Relaxed structures from a DFT study of a vacancy of Fe in Fe (Im-3m)

They can include metastable forms and reference structures, such as a clean host or a free molecule. Learned potentials proposed many of the starting structures, and made any amorphous part.

A periodic cell (Fe127, net moment 285.1 μB), relaxed in RPBE:
127
Lattice="0 11.4422 0 11.4422 0 0 0 0 -11.4422" pbc="T T T"
Fe 2.849 0 -11.431
Fe 8.593 0 -11.431
Fe 0 2.849 -11.431
Fe 2.859 2.859 -11.44
Fe 8.583 2.859 -11.44
Fe 0 8.593 -11.431
Fe 2.859 8.583 -11.44
Fe 8.583 8.583 -11.44
Fe 1.378 1.378 -9.96
Fe 4.287 1.432 -10.014
Fe 7.155 1.432 -10.014
Fe 10.064 1.378 -9.96
Fe 1.432 4.287 -10.014
Fe 4.29 4.29 -10.01
Fe 7.153 4.29 -10.01
Fe 10.01 4.287 -10.014
Fe 1.432 7.155 -10.014
Fe 4.29 7.153 -10.01
Fe 7.153 7.153 -10.01
Fe 10.01 7.155 -10.014
Fe 4.287 10.01 -10.014
Fe 7.155 10.01 -10.014
Fe 1.378 10.064 -9.96
Fe 10.064 10.064 -9.96
Fe 2.9 0 -8.582
Fe 5.721 0 -8.582
Fe 8.543 0 -8.582
Fe 2.849 2.849 -8.582
Fe 8.593 2.849 -8.582
Fe 0 2.9 -8.582
Fe 5.721 2.86 -8.582
Fe 0 5.721 -8.582
Fe 2.86 5.721 -8.582
Fe 5.721 5.721 -8.582
Fe 8.582 5.721 -8.582
Fe 0 8.543 -8.582
Fe 2.849 8.593 -8.582
Fe 5.721 8.582 -8.582
Fe 8.593 8.593 -8.582
Fe 1.378 1.378 -7.204
Fe 10.064 1.378 -7.204
Fe 4.29 4.29 -7.153
Fe 7.153 4.29 -7.153
Fe 4.29 7.153 -7.153
Fe 7.153 7.153 -7.153
Fe 1.378 10.064 -7.204
Fe 10.064 10.064 -7.204
Fe 4.287 1.432 -7.15
Fe 7.155 1.432 -7.15
Fe 1.432 4.287 -7.15
Fe 10.01 4.287 -7.15
Fe 1.432 7.155 -7.15
Fe 10.01 7.155 -7.15
Fe 4.287 10.01 -7.15
Fe 7.155 10.01 -7.15
Fe 0 0 -5.682
Fe 2.849 0 -5.732
Fe 5.721 0 -5.722
Fe 8.593 0 -5.732
Fe 0 2.849 -5.732
Fe 2.859 2.859 -5.723
Fe 5.721 2.861 -5.72
Fe 8.583 2.859 -5.723
Fe 0 5.721 -5.722
Fe 2.861 5.721 -5.72
Fe 5.721 5.721 -5.722
Fe 8.581 5.721 -5.72
Fe 0 8.593 -5.732
Fe 2.859 8.583 -5.723
Fe 5.721 8.581 -5.72
Fe 8.583 8.583 -5.723
Fe 1.432 1.432 -4.295
Fe 4.29 1.429 -4.292
Fe 7.153 1.429 -4.292
Fe 10.01 1.432 -4.295
Fe 1.429 4.29 -4.292
Fe 4.292 4.292 -4.289
Fe 7.15 4.292 -4.289
Fe 10.013 4.29 -4.292
Fe 4.292 7.15 -4.289
Fe 7.15 7.15 -4.289
Fe 1.429 7.153 -4.292
Fe 10.013 7.153 -4.292
Fe 1.432 10.01 -4.295
Fe 4.29 10.013 -4.292
Fe 7.153 10.013 -4.292
Fe 10.01 10.01 -4.295
Fe 0 0 -2.861
Fe 2.86 0 -2.861
Fe 5.721 0 -2.861
Fe 8.582 0 -2.861
Fe 0 2.86 -2.861
Fe 2.861 2.861 -2.861
Fe 5.721 2.86 -2.861
Fe 8.581 2.861 -2.861
Fe 0 5.721 -2.861
Fe 2.86 5.721 -2.861
Fe 5.721 5.721 -2.861
Fe 8.582 5.721 -2.861
Fe 0 8.582 -2.861
Fe 2.861 8.581 -2.861
Fe 5.721 8.582 -2.861
Fe 8.581 8.581 -2.861
Fe 1.432 1.432 -1.427
Fe 4.29 1.429 -1.429
Fe 7.153 1.429 -1.429
Fe 10.01 1.432 -1.427
Fe 1.429 4.29 -1.429
Fe 4.292 4.292 -1.432
Fe 7.15 4.292 -1.432
Fe 10.013 4.29 -1.429
Fe 4.292 7.15 -1.432
Fe 7.15 7.15 -1.432
Fe 1.429 7.153 -1.429
Fe 10.013 7.153 -1.429
Fe 1.432 10.01 -1.427
Fe 4.29 10.013 -1.429
Fe 7.153 10.013 -1.429
Fe 10.01 10.01 -1.427
Fe 0 0 -0.039
Fe 5.721 0 0.001
Fe 5.721 2.861 -0.001
Fe 0 5.721 0.001
Fe 2.861 5.721 -0.001
Fe 5.721 5.721 0.001
Fe 8.581 5.721 -0.001
Fe 5.721 8.581 -0.001

A periodic cell (Fe127, net moment 266.4 μB), relaxed in PBEsol:
127
Lattice="0 11.1466 0 11.1466 0 0 0 0 -11.1466" pbc="T T T"
Fe 2.776 0 -11.136
Fe 8.371 0 -11.136
Fe 0 2.776 -11.136
Fe 2.781 2.781 -11.141
Fe 8.365 2.781 -11.141
Fe 5.573 5.573 -11.142
Fe 0 8.371 -11.136
Fe 2.781 8.365 -11.141
Fe 8.365 8.365 -11.141
Fe 4.177 1.394 -9.753
Fe 6.97 1.394 -9.753
Fe 1.394 4.177 -9.753
Fe 4.178 4.178 -9.751
Fe 6.969 4.178 -9.751
Fe 9.753 4.177 -9.753
Fe 1.394 6.97 -9.753
Fe 4.178 6.969 -9.751
Fe 6.969 6.969 -9.751
Fe 9.753 6.97 -9.753
Fe 4.177 9.753 -9.753
Fe 6.97 9.753 -9.753
Fe 1.351 1.351 -9.711
Fe 9.795 1.351 -9.711
Fe 1.351 9.795 -9.711
Fe 9.795 9.795 -9.711
Fe 2.802 0 -8.36
Fe 5.573 0 -8.36
Fe 8.345 0 -8.36
Fe 0 2.802 -8.36
Fe 2.776 2.776 -8.36
Fe 5.573 2.786 -8.36
Fe 8.371 2.776 -8.36
Fe 0 5.573 -8.36
Fe 2.786 5.573 -8.36
Fe 5.573 5.573 -8.36
Fe 8.36 5.573 -8.36
Fe 0 8.345 -8.36
Fe 2.776 8.371 -8.36
Fe 5.573 8.36 -8.36
Fe 8.371 8.371 -8.36
Fe 1.351 1.351 -7.009
Fe 4.177 1.394 -6.966
Fe 6.97 1.394 -6.966
Fe 9.795 1.351 -7.009
Fe 1.394 4.177 -6.966
Fe 4.178 4.178 -6.968
Fe 6.969 4.178 -6.968
Fe 9.753 4.177 -6.966
Fe 1.394 6.97 -6.966
Fe 4.178 6.969 -6.968
Fe 6.969 6.969 -6.968
Fe 9.753 6.97 -6.966
Fe 1.351 9.795 -7.009
Fe 4.177 9.753 -6.966
Fe 6.97 9.753 -6.966
Fe 9.795 9.795 -7.009
Fe 0 0 -5.558
Fe 2.776 0 -5.584
Fe 5.573 0 -5.574
Fe 8.371 0 -5.584
Fe 0 2.776 -5.584
Fe 2.781 2.781 -5.579
Fe 5.573 2.787 -5.573
Fe 8.365 2.781 -5.579
Fe 0 5.573 -5.574
Fe 2.787 5.573 -5.573
Fe 5.573 5.573 -5.578
Fe 8.359 5.573 -5.573
Fe 0 8.371 -5.584
Fe 2.781 8.365 -5.579
Fe 5.573 8.359 -5.573
Fe 8.365 8.365 -5.579
Fe 1.394 1.394 -4.183
Fe 4.178 1.391 -4.182
Fe 6.969 1.391 -4.182
Fe 9.753 1.394 -4.183
Fe 1.391 4.178 -4.182
Fe 4.179 4.179 -4.181
Fe 6.967 4.179 -4.181
Fe 9.755 4.178 -4.182
Fe 1.391 6.969 -4.182
Fe 4.179 6.967 -4.181
Fe 6.967 6.967 -4.181
Fe 9.755 6.969 -4.182
Fe 1.394 9.753 -4.183
Fe 4.178 9.755 -4.182
Fe 6.969 9.755 -4.182
Fe 9.753 9.753 -4.183
Fe 0 0 -2.787
Fe 2.786 0 -2.787
Fe 5.573 0 -2.787
Fe 8.36 0 -2.787
Fe 0 2.786 -2.787
Fe 2.787 2.787 -2.787
Fe 5.573 2.782 -2.787
Fe 8.359 2.787 -2.787
Fe 0 5.573 -2.787
Fe 2.782 5.573 -2.787
Fe 5.573 5.573 -2.787
Fe 8.364 5.573 -2.787
Fe 0 8.36 -2.787
Fe 2.787 8.359 -2.787
Fe 5.573 8.364 -2.787
Fe 8.359 8.359 -2.787
Fe 1.394 1.394 -1.39
Fe 4.178 1.391 -1.391
Fe 6.969 1.391 -1.391
Fe 9.753 1.394 -1.39
Fe 1.391 4.178 -1.391
Fe 4.179 4.179 -1.393
Fe 6.967 4.179 -1.393
Fe 9.755 4.178 -1.391
Fe 1.391 6.969 -1.391
Fe 4.179 6.967 -1.393
Fe 6.967 6.967 -1.393
Fe 9.755 6.969 -1.391
Fe 1.394 9.753 -1.39
Fe 4.178 9.755 -1.391
Fe 6.969 9.755 -1.391
Fe 9.753 9.753 -1.39
Fe 0 0 -0.015
Fe 5.573 0 0
Fe 5.573 2.787 -0.001
Fe 0 5.573 0
Fe 2.787 5.573 -0.001
Fe 8.359 5.573 -0.001
Fe 5.573 8.359 -0.001
